Relaxed structures: R-3m Al4C3(0001) on P42/mnm SnO2(101)

6 cells of Al4C3(0001) on 2 of SnO2(101), with [10-10] along [10-1]; the film is strained by −0.6% and −4.9% in the plane and +0.6% along its normal. The learned potential PET-MAD placed the film on the substrate, for up to three pairs of terminations. DFT then relaxed up to 6 Å on each side of the interface, with the rest of the substrate held and the rest of the film rigid, and the same atoms of each slab alone.

The interface (72 Al, 54 C, 56 O and 28 Sn atoms), relaxed in r2SCAN+rVV10:
210
Lattice="0 5.7317 0 -9.5039 0 0 0 0 56" pbc="T T F"
O -8.627 0.989 6.695
O -3.876 0.989 6.695
O -8.009 3.851 6.694
O -3.257 3.851 6.694
Sn -7.309 2.227 7.567
Sn -2.557 2.227 7.567
Sn -9.322 5.092 7.568
Sn -4.57 5.092 7.568
O -6.218 0.513 8.266
O -1.466 0.513 8.266
O -5.663 3.379 8.268
O -0.911 3.379 8.268
O -8.049 2.027 9.449
O -3.297 2.027 9.449
O -8.584 4.892 9.45
O -3.832 4.892 9.45
Sn -7.097 0.357 10.175
Sn -2.345 0.357 10.175
Sn -4.784 3.222 10.175
Sn -0.032 3.222 10.175
O -5.679 1.568 10.995
O -0.927 1.568 10.995
O -6.204 4.433 10.994
O -1.452 4.433 10.994
O -8.052 0.232 12.023
O -3.3 0.232 12.023
O -8.58 3.098 12.023
O -3.828 3.098 12.023
Sn -4.752 1.436 12.835
Sn 0 1.436 12.835
Sn -7.128 4.302 12.835
Sn -2.376 4.302 12.835
O -6.204 2.64 13.647
O -1.452 2.64 13.647
O -5.676 5.506 13.647
O -0.923 5.506 13.647
O -8.58 1.306 14.68
O -3.828 1.306 14.68
O -8.052 4.172 14.68
O -3.3 4.172 14.68
Sn -7.128 2.51 15.492
Sn -2.376 2.51 15.492
Sn -4.752 5.376 15.492
Sn 0 5.376 15.492
O -6.204 0.848 16.304
O -1.452 0.848 16.304
O -5.676 3.714 16.304
O -0.923 3.714 16.304
O -8.052 2.38 17.337
O -3.3 2.38 17.337
O -8.58 5.246 17.337
O -3.828 5.246 17.337
Sn -7.128 0.718 18.149
Sn -2.376 0.718 18.149
Sn -4.752 3.584 18.149
Sn 0 3.584 18.149
O -5.676 1.922 18.961
O -0.923 1.922 18.961
O -6.204 4.788 18.961
O -1.452 4.788 18.961
O -8.056 0.582 19.993
O -3.273 0.584 20.017
O -3.816 3.447 19.993
O -8.599 3.455 20.015
Sn -4.726 1.784 20.777
Sn -0.004 1.774 20.8
Sn -2.361 4.632 20.803
Sn -7.14 4.652 20.778
O -5.683 0.134 21.572
O -0.913 0.103 21.625
O -6.175 3.002 21.571
O -1.448 2.967 21.637
O -8.539 1.623 22.64
O -3.831 1.626 22.721
O -8.018 4.493 22.718
O -3.305 4.494 22.656
Sn -7.035 2.792 23.391
Sn -4.815 5.66 23.39
Sn -0.006 5.662 23.445
Sn -2.345 2.795 23.476
O -6.286 1.113 24.179
O -5.554 3.977 24.177
O -1.169 1.337 24.322
O -1.139 4.199 24.311
Al -6.646 1.022 25.981
Al -5.131 3.883 25.968
Al -0.525 1.188 26.104
Al -1.73 4.058 26.096
C -8.349 0.102 26.327
Al -3.474 1.038 26.337
C -3.415 2.967 26.289
Al -8.281 3.909 26.354
C -5.076 0.017 26.527
C -6.683 2.881 26.551
C -1.929 0.072 26.768
C -0.329 2.941 26.761
Al -3.438 3.039 28.347
Al -8.304 0.173 28.363
Al -5.073 0.073 28.465
Al -6.669 2.939 28.478
Al -1.903 0.089 28.614
Al -0.334 2.954 28.61
C -6.673 1.023 29.444
C -5.064 3.891 29.438
C -3.51 1.053 29.49
C -8.232 3.916 29.498
C -0.312 1.025 29.556
C -1.926 3.889 29.552
Al -8.226 1.942 30.5
Al -5.053 1.984 30.466
Al -1.956 2 30.506
Al -3.515 4.803 30.498
Al -6.684 4.854 30.467
Al -0.281 4.864 30.507
C -8.246 1.988 32.407
C -5.078 1.988 32.407
C -1.91 1.988 32.407
C -6.662 4.854 32.407
C -3.494 4.854 32.407
C -0.326 4.854 32.407
Al -6.662 0.997 32.759
Al -3.494 0.997 32.759
Al -0.326 0.997 32.759
Al -8.246 3.863 32.759
Al -5.078 3.863 32.759
Al -1.91 3.863 32.759
Al -8.246 1.998 34.582
Al -5.078 1.998 34.582
Al -1.91 1.998 34.582
Al -6.662 4.863 34.582
Al -3.494 4.863 34.582
Al -0.326 4.863 34.582
C -6.662 1.006 34.934
C -3.494 1.006 34.934
C -0.326 1.006 34.934
C -8.246 3.872 34.934
C -5.078 3.872 34.934
C -1.91 3.872 34.934
Al -6.661 1.032 36.845
Al -3.493 1.032 36.845
Al -0.325 1.032 36.845
Al -8.245 3.898 36.845
Al -5.077 3.898 36.845
Al -1.909 3.898 36.845
C -8.245 1.975 37.845
C -5.077 1.975 37.845
C -1.909 1.975 37.845
C -6.661 4.841 37.845
C -3.493 4.841 37.845
C -0.325 4.841 37.845
Al -8.245 0.053 38.845
Al -5.077 0.053 38.845
Al -1.909 0.053 38.845
Al -6.661 2.919 38.845
Al -3.493 2.919 38.845
Al -0.325 2.919 38.845
C -8.246 0.078 40.756
C -5.078 0.078 40.756
C -1.91 0.078 40.756
C -6.662 2.944 40.756
C -3.494 2.944 40.756
C -0.326 2.944 40.756
Al -8.246 1.953 41.108
Al -5.078 1.953 41.108
Al -1.91 1.953 41.108
Al -6.662 4.819 41.108
Al -3.494 4.819 41.108
Al -0.326 4.819 41.108
Al -8.246 0.087 42.931
Al -5.078 0.087 42.931
Al -1.91 0.087 42.931
Al -6.662 2.953 42.931
Al -3.494 2.953 42.931
Al -0.326 2.953 42.931
C -8.246 1.962 43.283
C -5.078 1.962 43.283
C -1.91 1.962 43.283
C -6.662 4.827 43.283
C -3.494 4.827 43.283
C -0.326 4.827 43.283
Al -8.245 1.969 45.191
Al -5.077 1.969 45.191
Al -1.909 1.969 45.191
Al -6.661 4.834 45.191
Al -3.493 4.834 45.191
Al -0.325 4.834 45.191
C -8.245 0.046 46.177
C -5.077 0.046 46.177
C -1.909 0.046 46.177
C -6.661 2.912 46.177
C -3.493 2.912 46.177
C -0.326 2.912 46.177
Al -6.659 0.983 47.197
Al -3.491 0.983 47.197
Al -0.323 0.983 47.197
Al -8.243 3.849 47.197
Al -5.075 3.849 47.197
Al -1.907 3.849 47.197
C -6.663 0.999 49.13
C -3.495 0.999 49.13
C -0.327 0.999 49.13
C -8.247 3.865 49.13
C -5.079 3.865 49.13
C -1.911 3.865 49.13
Al -8.247 0.009 49.411
Al -5.079 0.009 49.411
Al -1.911 0.009 49.411
Al -6.663 2.875 49.411
Al -3.495 2.875 49.411
Al -0.327 2.875 49.411

The strained slab of R-3m Al4C3(0001) alone (72 Al and 54 C atoms), relaxed in r2SCAN+rVV10:
126
Lattice="0 5.7317 0 -9.5039 0 0 0 0 38.4" pbc="T T F"
Al -6.625 1.05 7.649
Al -3.457 1.05 7.649
Al -0.289 1.05 7.649
Al -8.209 3.915 7.649
Al -5.041 3.916 7.649
Al -1.873 3.916 7.649
C -8.209 0.061 7.911
C -5.041 0.061 7.911
C -1.873 0.061 7.911
C -6.625 2.927 7.911
C -3.457 2.927 7.911
C -0.289 2.927 7.911
Al -8.209 0.082 9.845
Al -5.041 0.082 9.845
Al -1.873 0.082 9.845
Al -6.625 2.948 9.845
Al -3.457 2.948 9.845
Al -0.289 2.948 9.845
C -6.625 1.02 10.852
C -3.457 1.02 10.852
C -0.289 1.02 10.852
C -8.209 3.886 10.852
C -5.041 3.886 10.852
C -1.873 3.886 10.852
Al -8.209 1.957 11.854
Al -5.041 1.957 11.854
Al -1.873 1.957 11.854
Al -6.625 4.823 11.854
Al -3.457 4.823 11.854
Al -0.289 4.823 11.854
C -8.21 1.973 13.765
C -5.042 1.973 13.765
C -1.874 1.973 13.765
C -6.626 4.838 13.765
C -3.458 4.838 13.765
C -0.29 4.838 13.765
Al -6.626 0.982 14.118
Al -3.458 0.982 14.118
Al -0.29 0.982 14.118
Al -8.21 3.847 14.118
Al -5.042 3.847 14.118
Al -1.874 3.847 14.118
Al -8.21 1.982 15.941
Al -5.042 1.982 15.941
Al -1.874 1.982 15.941
Al -6.626 4.848 15.941
Al -3.458 4.848 15.941
Al -0.29 4.848 15.941
C -6.626 0.991 16.293
C -3.458 0.991 16.293
C -0.29 0.991 16.293
C -8.21 3.856 16.293
C -5.042 3.856 16.293
C -1.874 3.856 16.293
Al -6.625 1.016 18.204
Al -3.457 1.016 18.204
Al -0.289 1.016 18.204
Al -8.209 3.882 18.204
Al -5.041 3.882 18.204
Al -1.873 3.882 18.204
C -8.209 1.96 19.204
C -5.041 1.96 19.204
C -1.873 1.96 19.204
C -6.625 4.825 19.204
C -3.457 4.825 19.204
C -0.289 4.825 19.204
Al -8.209 0.037 20.204
Al -5.041 0.037 20.204
Al -1.873 0.037 20.204
Al -6.625 2.903 20.204
Al -3.457 2.903 20.204
Al -0.289 2.903 20.204
C -8.21 0.062 22.115
C -5.042 0.062 22.115
C -1.874 0.062 22.115
C -6.626 2.928 22.115
C -3.458 2.928 22.115
C -0.29 2.928 22.115
Al -8.21 1.937 22.467
Al -5.042 1.937 22.467
Al -1.874 1.937 22.467
Al -6.626 4.803 22.467
Al -3.458 4.803 22.467
Al -0.29 4.803 22.467
Al -8.21 0.071 24.29
Al -5.042 0.071 24.29
Al -1.874 0.071 24.29
Al -6.626 2.937 24.29
Al -3.458 2.937 24.29
Al -0.29 2.937 24.29
C -8.21 1.946 24.642
C -5.042 1.946 24.642
C -1.874 1.946 24.642
C -6.626 4.812 24.642
C -3.458 4.812 24.642
C -0.29 4.812 24.642
Al -8.21 1.953 26.55
Al -5.042 1.953 26.55
Al -1.874 1.953 26.55
Al -6.625 4.819 26.55
Al -3.457 4.819 26.55
Al -0.29 4.819 26.55
C -8.21 0.03 27.536
C -5.042 0.03 27.536
C -1.874 0.03 27.536
C -6.626 2.896 27.536
C -3.458 2.896 27.536
C -0.29 2.896 27.536
Al -6.623 0.968 28.556
Al -3.455 0.968 28.556
Al -0.287 0.968 28.556
Al -8.207 3.833 28.556
Al -5.039 3.833 28.556
Al -1.871 3.833 28.556
C -6.627 0.983 30.489
C -3.459 0.983 30.489
C -0.291 0.983 30.489
C -8.211 3.849 30.489
C -5.043 3.849 30.489
C -1.875 3.849 30.489
Al -6.627 2.859 30.77
Al -3.459 2.859 30.77
Al -0.291 2.859 30.77
Al -8.211 5.725 30.77
Al -5.043 5.725 30.77
Al -1.875 5.725 30.77
